Relaxed surfaces of S3Cu4 (P-3m1)

Miller indices refer to the conventional cell with roughly a = 3.8 Å, c = 9.3 Å. A slab's termination, or an adsorbate's site, needn't be the most stable one. Unless it was free, the lattice is the bulk crystal's, which may come from another functional.

A (0001) slab (4 Cu and 3 S atoms), relaxed in RPBE:
7
Lattice="3.823 0 0 -1.9115 3.3108 0 0 0 21.7511" pbc="T T F"
Cu 0 2.207 7.438
S 1.912 1.104 7.582
Cu 1.912 1.104 9.876
S 0 0 10.876
Cu 0 2.207 11.875
S 0 2.207 14.169
Cu 1.912 1.104 14.313

A (0001) slab with H added as an adsorbate (12 Cu, 1 H and 9 S atoms), relaxed in RPBE with the first 12 atoms held:
22
Lattice="0 6.6217 0 -5.7345 3.3108 0 0 0 21.7511" pbc="T T F"
Cu -3.823 2.207 6.188
Cu 0 2.207 6.188
Cu -1.912 5.518 6.188
S -1.912 1.104 6.332
S -3.823 4.414 6.332
S 0 4.414 6.332
Cu -1.912 1.104 8.626
Cu -3.823 4.414 8.626
Cu 0 4.414 8.626
S 0 0 9.626
S -1.912 3.311 9.626
S -3.823 6.622 9.626
Cu -3.216 1.857 10.9
Cu 0 2.908 10.9
Cu -2.518 5.168 10.9
H 0 0 10.981
S -3.811 2.2 13.076
S 0 2.221 13.076
S -1.924 5.511 13.076
Cu -1.897 1.095 13.219
Cu -3.838 4.406 13.219
Cu 0 4.432 13.219

A (0001) slab with H added as an adsorbate (12 Cu, 1 H and 9 S atoms), relaxed in RPBE with the first 12 atoms held:
22
Lattice="0 6.6217 0 -5.7345 3.3108 0 0 0 21.7511" pbc="T T F"
Cu -3.823 2.207 6.188
Cu 0 2.207 6.188
Cu -1.912 5.518 6.188
S -1.912 1.104 6.332
S -3.823 4.414 6.332
S 0 4.414 6.332
Cu -1.912 1.104 8.626
Cu -3.823 4.414 8.626
Cu 0 4.414 8.626
S 0 0 9.626
S -1.912 3.311 9.626
S -3.823 6.622 9.626
Cu -1.943 5.5 10.582
Cu -0.048 2.833 10.89
Cu -3.305 8.475 10.89
Cu -4.864 3.813 11.677
S -1.744 5.615 12.915
Cu -1.796 1.248 13.087
S -3.72 2.38 13.074
S -5.533 5.521 13.074
Cu -5.552 7.753 13.087
H -2.827 4.99 13.463

A (0001) slab (12 Cu and 9 S atoms), relaxed in RPBE with the first 12 atoms held:
21
Lattice="0 6.6217 0 -5.7345 3.3108 0 0 0 21.7511" pbc="T T F"
Cu -3.823 2.207 6.188
Cu 0 2.207 6.188
Cu -1.912 5.518 6.188
S -1.912 1.104 6.332
S -3.823 4.414 6.332
S 0 4.414 6.332
Cu -1.912 1.104 8.626
Cu -3.823 4.414 8.626
Cu 0 4.414 8.626
S 0 0 9.626
S -1.912 3.311 9.626
S -3.823 6.622 9.626
Cu -3.81 2.2 10.609
Cu 0 2.222 10.609
Cu -1.924 5.511 10.609
S -3.823 2.207 12.9
S 0 2.207 12.9
S -1.911 5.518 12.9
Cu -1.912 1.104 13.053
Cu -3.823 4.414 13.053
Cu 0 4.414 13.053
